Relaxed crystal structures

Pd3Pt4Zn (C2/m), relaxed in r2SCAN:
{"group": "C2/m", "cell": {"a": 18.791, "b": 2.762, "c": 4.731, "beta": 103.83}, "sites": [["Pd", "2a", 0, 0, 0], ["Pd", "4i", 0.251, 0, 0.2516], ["Pt", "4i", 0.1202, 0, 0.4692], ["Pt", "4i", 0.3759, 0, 0.0276], ["Zn", "2d", 0, 0.5, 0.5]]}

Ni6Zn5Ga (P2/m), relaxed in r2SCAN:
{"group": "P2/m", "cell": {"a": 4.201, "b": 5.357, "c": 6.262, "beta": 98.4}, "sites": [["Ni", "2i", 0, 0.2527, 0], ["Ni", "4o", 0.3379, 0.2505, 0.6695], ["Zn", "1d", 0.5, 0, 0], ["Zn", "2m", 0.1636, 0, 0.3342], ["Zn", "2n", 0.1647, 0.5, 0.3381], ["Ga", "1e", 0.5, 0.5, 0]]}

Ni7Zn (Fm-3m), relaxed in r2SCAN:
{"group": "Fm-3m", "cell": {"a": 7.006}, "sites": [["Ni", "4a", 0, 0, 0], ["Ni", "24d", 0, 0.25, 0.25], ["Zn", "4b", 0.5, 0.5, 0.5]]}

Ni6Zn5Al (C2/m), relaxed in r2SCAN:
{"group": "C2/m", "cell": {"a": 8.391, "b": 5.362, "c": 6.257, "beta": 98.7}, "sites": [["Al", "2a", 0, 0, 0], ["Zn", "2b", 0, 0.5, 0], ["Ni", "4e", 0.25, 0.25, 0], ["Ni", "8j", 0.42, 0.2516, 0.6692], ["Zn", "4i", 0.3318, 0, 0.3342], ["Zn", "4i", 0.8302, 0, 0.3353]]}
